Relaxed structures: I-4m2 KGa3(112) on I4/mmm Sr2TiO4(001)

1 cell of KGa3(112) on 5 of Sr2TiO4(001), with [1-10] along [2-10]; the film is strained by +1.7% and −0.7% in the plane and +0.0% along its normal. The learned potential PET-MAD placed the film on the substrate, for up to three pairs of terminations. DFT then relaxed up to 6 Å on each side of the interface, with the rest of the substrate held and the rest of the film rigid, and the same atoms of each slab alone.

The interface (54 Ga, 18 K, 60 O, 30 Sr and 15 Ti atoms), relaxed in r2SCAN+rVV10:
177
Lattice="3.8813 7.7626 0 -7.7626 3.8813 0 0 0 56" pbc="T T F"
O -3.888 3.88 7.559
O -0.007 3.88 7.559
O -3.888 7.762 7.559
O -0.007 7.762 7.559
O 3.874 7.762 7.559
Sr -1.936 1.946 7.726
Sr -5.817 5.828 7.726
Sr -1.936 5.828 7.726
Sr 1.946 5.828 7.726
Sr -1.936 9.709 7.726
Ti 0.002 0.004 9.499
O -3.884 1.941 9.511
O -0.003 1.942 9.511
O -5.825 3.882 9.513
Ti -3.879 3.885 9.499
O -1.944 3.882 9.513
Ti 0.002 3.885 9.499
O 1.937 3.883 9.513
O -3.884 5.823 9.511
O -0.003 5.823 9.511
Ti -3.879 7.767 9.499
O -1.944 7.764 9.513
Ti 0.002 7.767 9.499
O 1.937 7.764 9.513
O -3.884 9.704 9.511
Sr -1.939 1.944 11.358
Sr -5.82 5.825 11.358
Sr -1.939 5.825 11.358
Sr 1.942 5.825 11.358
Sr -1.939 9.706 11.358
O -3.886 3.882 11.512
O -0.005 3.882 11.512
O -3.886 7.764 11.512
O -0.005 7.763 11.512
O 3.876 7.763 11.512
O -1.941 1.941 13.825
O -5.822 5.822 13.825
O -1.941 5.822 13.825
O 1.941 5.822 13.825
O -1.941 9.703 13.825
Sr 0 0 13.984
Sr -3.881 3.881 13.984
Sr 0 3.881 13.984
Sr -3.881 7.763 13.984
Sr 0 7.763 13.984
O -3.881 1.941 15.815
Ti -1.941 1.941 15.815
O 0 1.941 15.815
O -5.822 3.881 15.815
O -1.941 3.881 15.815
O 1.941 3.881 15.815
Ti -5.822 5.822 15.815
O -3.881 5.822 15.815
Ti -1.941 5.822 15.815
O 0 5.822 15.815
Ti 1.941 5.822 15.815
O -1.941 7.763 15.815
O 1.941 7.763 15.815
O -3.881 9.703 15.815
Ti -1.941 9.703 15.815
Sr 0 0 17.646
Sr -3.881 3.881 17.646
Sr 0 3.881 17.646
Sr -3.881 7.763 17.646
Sr 0 7.763 17.646
O -1.941 1.941 17.805
O -5.822 5.822 17.805
O -1.941 5.822 17.805
O 1.941 5.822 17.805
O -1.941 9.703 17.805
O -7.737 3.893 20.085
O -3.888 3.886 20.127
O -0.01 3.93 20.113
O -3.895 7.724 20.105
O -0.016 7.743 20.116
Sr -1.99 1.912 20.255
Sr -5.781 5.78 20.269
Sr -1.985 5.866 20.277
Sr 1.973 5.856 20.26
Sr -1.936 9.701 20.279
Ti -0.013 3.896 21.976
O 1.939 7.766 22.04
O -3.886 1.944 22.105
O -0.001 1.967 22.079
Ti -7.752 3.879 22.108
O -5.816 3.884 22.137
O -1.94 3.881 22.11
O 1.903 3.89 22.138
O -3.886 5.81 22.138
Ti -3.891 7.759 22.142
O -1.934 7.763 22.138
Ti -0.002 7.768 22.146
O -3.876 9.702 22.066
Ti -3.889 3.88 22.16
O -0.015 5.81 22.184
Sr -1.915 1.935 23.824
Sr 1.999 5.855 23.898
Sr -5.853 5.819 23.96
Sr -1.965 5.883 24.004
O -3.877 7.77 24.011
O 3.821 7.757 23.997
Sr -1.992 9.663 24.002
O -3.873 3.851 24.133
O 0.103 7.834 24.08
O -0.126 3.8 24.173
Ga -0.046 3.941 26.018
K 1.009 8.11 26.848
K -3.948 3.888 26.976
Ga 1.95 5.074 27.019
Ga -6.532 6.025 27.21
Ga -2.133 7.863 27.482
Ga -1.056 5.54 27.651
Ga -4.422 7.314 28.281
K -3.56 10.931 28.728
Ga -0.86 3.125 28.755
Ga 0.933 5.048 29.373
Ga -1.042 8.427 29.702
Ga -6.227 6.424 29.806
Ga -2.504 1.89 30.266
K -2.835 5.379 30.695
Ga 0.919 7.083 30.819
Ga -4.969 2.598 31.254
Ga -6.2 4.728 31.633
K -4.234 8.737 31.613
Ga -0.892 0.711 31.971
Ga -0.901 8.012 32.528
K 0.058 4.128 32.56
Ga -3.02 2.224 32.952
Ga 1.453 7.358 33.443
Ga -5.015 5.667 33.587
Ga -2.562 6.87 34.077
Ga -3.039 4.244 34.498
K -2.883 10.418 34.468
Ga -5.065 7.582 35.031
K -0.485 1.965 35.388
Ga 1.454 5.82 35.374
Ga -0.987 5.61 35.723
Ga -4.877 5.148 36.281
K -0.037 9.027 36.312
Ga -3.114 7.123 36.704
Ga -2.523 4.494 37.195
Ga 2.653 6.684 37.339
Ga -6.537 4.006 37.829
K 0.904 3.673 38.22
Ga -3.133 9.142 38.251
Ga -1.278 0.837 38.783
Ga -2.522 2.957 39.127
K -0.579 6.864 39.14
Ga -4.963 2.746 39.475
Ga 2.791 6.166 40.033
K -4.013 6.163 40.064
Ga -7.09 4.259 40.456
Ga -2.618 9.393 40.947
Ga -1.323 3.82 41.091
Ga 1.131 5.023 41.582
Ga 0.653 2.397 42.003
K 0.81 8.572 41.973
Ga -1.373 5.736 42.535
K -4.555 4 42.892
Ga -2.616 7.855 42.879
Ga -5.098 7.585 43.218
Ga -1.216 3.321 43.746
K -4.164 10.938 43.764
Ga 0.639 5.222 44.216
Ga 1.082 2.583 44.736
Ga -1.417 8.749 44.869
Ga -2.864 2.091 45.19
K -3.154 5.668 45.653
Ga 0.594 7.311 45.663
Ga -5.138 2.893 46.498
Ga -6.617 4.855 46.619
Ga 2.596 8.36 46.948
K -4.607 8.872 47.002
Ga -1.45 7.887 47.354
Ga -3.334 1.777 47.846
K -0.61 3.874 47.845
Ga 0.74 6.963 48.426

The strained slab of I-4m2 KGa3(112) alone (54 Ga and 18 K atoms), relaxed in r2SCAN+rVV10:
72
Lattice="3.8813 7.7626 0 -7.7626 3.8813 0 0 0 35.84" pbc="T T F"
Ga -1.259 3.282 6.674
K 0.961 8.045 7.068
Ga 1.047 4.633 7.347
Ga 0.715 2.065 7.819
K -4.307 3.895 8.048
Ga -1.204 5.486 8.205
Ga -2.353 7.709 8.355
Ga -4.796 7.545 8.632
Ga -0.933 3.191 9.518
K -3.839 10.837 9.496
Ga 0.869 5.034 10.014
Ga -6.286 6.335 10.305
Ga -1.181 8.306 10.457
Ga -2.589 1.946 10.994
K -2.907 5.412 11.372
Ga 0.898 7.087 11.468
Ga -5.01 2.609 11.89
Ga -6.238 4.778 12.263
K -4.286 8.66 12.269
Ga -0.936 0.726 12.633
K 0.014 4.143 13.222
Ga -0.945 8.027 13.191
Ga -3.063 2.239 13.614
Ga 1.409 7.372 14.105
Ga -5.058 5.681 14.249
Ga -2.605 6.884 14.739
K -2.926 10.433 15.13
Ga -3.082 4.258 15.16
Ga -5.108 7.596 15.693
K -0.528 1.979 16.05
Ga 1.411 5.835 16.036
Ga -1.03 5.625 16.385
Ga -4.92 5.163 16.943
K -0.08 9.042 16.974
Ga -3.158 7.138 17.366
Ga -2.566 4.509 17.857
Ga 2.61 6.699 18.001
Ga -6.581 4.02 18.491
K 0.861 3.688 18.883
Ga -3.177 9.157 18.913
Ga -1.321 0.851 19.445
Ga -2.565 2.971 19.788
K -0.623 6.878 19.802
Ga -5.006 2.761 20.137
K -4.056 6.178 20.726
Ga 2.748 6.18 20.695
Ga -7.133 4.274 21.118
Ga -2.661 9.408 21.609
Ga -1.366 3.835 21.753
Ga 1.088 5.038 22.244
K 0.766 8.587 22.635
Ga 0.61 2.412 22.665
Ga -1.416 5.75 23.197
Ga -2.66 7.87 23.541
K -4.598 4.014 23.554
Ga -5.141 7.6 23.88
Ga -1.259 3.336 24.408
K -4.208 10.953 24.426
Ga 0.596 5.236 24.878
Ga 1.039 2.598 25.398
Ga -1.46 8.764 25.531
Ga -2.907 2.106 25.852
K -3.197 5.683 26.315
Ga 0.55 7.325 26.325
Ga -5.181 2.908 27.16
Ga -6.66 4.869 27.281
Ga 2.553 8.374 27.61
K -4.65 8.886 27.665
Ga -1.493 7.902 28.016
Ga -3.377 1.792 28.508
K -0.653 3.889 28.507
Ga 0.697 6.978 29.088
